Relaxed structures: CsNaZnS2

A uniaxial stress strained CsNaZnS2 along [100]. Positive strain is tensile. Indices refer to the conventional cell of the ordered crystal (C2/c). The atoms and the rest of the lattice relaxed, so that the only stress is the imposed one.

CsNaZnS2 (C2/c), relaxed in PBEsol (VASP):
{"group": "C2/c", "cell": {"a": 7.691, "b": 12.162, "c": 6.352, "beta": 119.92}, "sites": [["Cs", "4e", 0, 0.1192, 0.75], ["Na", "4e", 0, 0.2433, 0.25], ["S", "8f", 0.1796, 0.3946, 0.6089], ["Zn", "4e", 0, 0.4969, 0.75]]}

CsNaZnS2 (C2/c), -3% uniaxial strain along [100], relaxed in HSE06 (VASP):
{"group": "C2/c", "cell": {"a": 7.616, "b": 12.416, "c": 6.388, "beta": 118.61}, "sites": [["Cs", "4e", 0, 0.1183, 0.75], ["Na", "4e", 0, 0.2439, 0.25], ["S", "8f", 0.1787, 0.3942, 0.6018], ["Zn", "4e", 0, 0.4962, 0.75]]}

CsNaZnS2 (C2/c), -3% uniaxial strain along [100], relaxed in PBEsol (VASP):
{"group": "C2/c", "cell": {"a": 7.461, "b": 12.382, "c": 6.284, "beta": 118.17}, "sites": [["Cs", "4e", 0, 0.1165, 0.75], ["Na", "4e", 0, 0.2455, 0.25], ["S", "8f", 0.1812, 0.395, 0.6025], ["Zn", "4e", 0, 0.4972, 0.75]]}

CsNaZnS2 (C2/c), -3% uniaxial strain along [100], relaxed in r2SCAN (VASP):
{"group": "C2/c", "cell": {"a": 7.452, "b": 12.452, "c": 6.339, "beta": 117.73}, "sites": [["Cs", "4e", 0, 0.1195, 0.75], ["Na", "4e", 0, 0.2438, 0.25], ["S", "8f", 0.1779, 0.3937, 0.5982], ["Zn", "4e", 0, 0.497, 0.75]]}

CsNaZnS2 (C2/c), -1.5% uniaxial strain along [100], relaxed in HSE06 (VASP):
{"group": "C2/c", "cell": {"a": 7.734, "b": 12.32, "c": 6.415, "beta": 119.44}, "sites": [["Cs", "4e", 0, 0.1193, 0.75], ["Na", "4e", 0, 0.243, 0.25], ["S", "8f", 0.1781, 0.3941, 0.605], ["Zn", "4e", 0, 0.496, 0.75]]}

CsNaZnS2 (C2/c), -1.5% uniaxial strain along [100], relaxed in PBEsol (VASP):
{"group": "C2/c", "cell": {"a": 7.576, "b": 12.269, "c": 6.318, "beta": 119.07}, "sites": [["Cs", "4e", 0, 0.118, 0.75], ["Na", "4e", 0, 0.2444, 0.25], ["S", "8f", 0.1803, 0.3948, 0.6059], ["Zn", "4e", 0, 0.4971, 0.75]]}

CsNaZnS2 (C2/c), -1.5% uniaxial strain along [100], relaxed in r2SCAN (VASP):
{"group": "C2/c", "cell": {"a": 7.567, "b": 12.359, "c": 6.355, "beta": 118.46}, "sites": [["Cs", "4e", 0, 0.1203, 0.75], ["Na", "4e", 0, 0.2433, 0.25], ["S", "8f", 0.1778, 0.3936, 0.6016], ["Zn", "4e", 0, 0.4972, 0.75]]}

CsNaZnS2 (C2/c), +1.5% uniaxial strain along [100], relaxed in HSE06 (VASP):
{"group": "C2/c", "cell": {"a": 7.97, "b": 12.117, "c": 6.477, "beta": 121.02}, "sites": [["Cs", "4e", 0, 0.1216, 0.75], ["Na", "4e", 0, 0.2408, 0.25], ["S", "8f", 0.177, 0.3938, 0.6108], ["Zn", "4e", 0, 0.4957, 0.75]]}

CsNaZnS2 (C2/c), +1.5% uniaxial strain along [100], relaxed in PBEsol (VASP):
{"group": "C2/c", "cell": {"a": 7.807, "b": 12.055, "c": 6.388, "beta": 120.72}, "sites": [["Cs", "4e", 0, 0.1204, 0.75], ["Na", "4e", 0, 0.2422, 0.25], ["S", "8f", 0.1789, 0.3945, 0.6117], ["Zn", "4e", 0, 0.4966, 0.75]]}

CsNaZnS2 (C2/c), +1.5% uniaxial strain along [100], relaxed in r2SCAN (VASP):
{"group": "C2/c", "cell": {"a": 7.797, "b": 12.169, "c": 6.406, "beta": 119.92}, "sites": [["Cs", "4e", 0, 0.1221, 0.75], ["Na", "4e", 0, 0.2413, 0.25], ["S", "8f", 0.1767, 0.3934, 0.6072], ["Zn", "4e", 0, 0.4971, 0.75]]}

CsNaZnS2 (C2/c), +3% uniaxial strain along [100], relaxed in HSE06 (VASP):
{"group": "C2/c", "cell": {"a": 8.088, "b": 12.02, "c": 6.508, "beta": 121.72}, "sites": [["Cs", "4e", 0, 0.1226, 0.75], ["Na", "4e", 0, 0.2395, 0.25], ["S", "8f", 0.1764, 0.3937, 0.6132], ["Zn", "4e", 0, 0.4955, 0.75]]}

CsNaZnS2 (C2/c), +3% uniaxial strain along [100], relaxed in PBEsol (VASP):
{"group": "C2/c", "cell": {"a": 7.922, "b": 11.947, "c": 6.423, "beta": 121.46}, "sites": [["Cs", "4e", 0, 0.1217, 0.75], ["Na", "4e", 0, 0.2408, 0.25], ["S", "8f", 0.1782, 0.3943, 0.6142], ["Zn", "4e", 0, 0.4964, 0.75]]}

CsNaZnS2 (C2/c), +3% uniaxial strain along [100], relaxed in r2SCAN (VASP):
{"group": "C2/c", "cell": {"a": 7.912, "b": 12.078, "c": 6.429, "beta": 120.56}, "sites": [["Cs", "4e", 0, 0.1229, 0.75], ["Na", "4e", 0, 0.2409, 0.25], ["S", "8f", 0.1766, 0.3934, 0.6096], ["Zn", "4e", 0, 0.4965, 0.75]]}

CsNaZnS2 (C2/c), +3% uniaxial strain along [100], other dimensions held, relaxed in HSE06 (VASP):
{"group": "C2/c", "cell": {"a": 8.088, "b": 12.217, "c": 6.496, "beta": 121.02}, "sites": [["Cs", "4e", 0, 0.1199, 0.75], ["Na", "4e", 0, 0.241, 0.25], ["S", "8f", 0.1762, 0.3945, 0.6105], ["Zn", "4e", 0, 0.4953, 0.75]]}

CsNaZnS2 (C2/c), +3% uniaxial strain along [100], other dimensions held, relaxed in PBEsol (VASP):
{"group": "C2/c", "cell": {"a": 7.922, "b": 12.162, "c": 6.4, "beta": 120.66}, "sites": [["Cs", "4e", 0, 0.1184, 0.75], ["Na", "4e", 0, 0.2422, 0.25], ["S", "8f", 0.1781, 0.3952, 0.6112], ["Zn", "4e", 0, 0.4962, 0.75]]}

CsNaZnS2 (C2/c), +3% uniaxial strain along [100], other dimensions held, relaxed in r2SCAN (VASP):
{"group": "C2/c", "cell": {"a": 7.913, "b": 12.268, "c": 6.426, "beta": 119.96}, "sites": [["Cs", "4e", 0, 0.1205, 0.75], ["Na", "4e", 0, 0.2418, 0.25], ["S", "8f", 0.1761, 0.3941, 0.607], ["Zn", "4e", 0, 0.4963, 0.75]]}
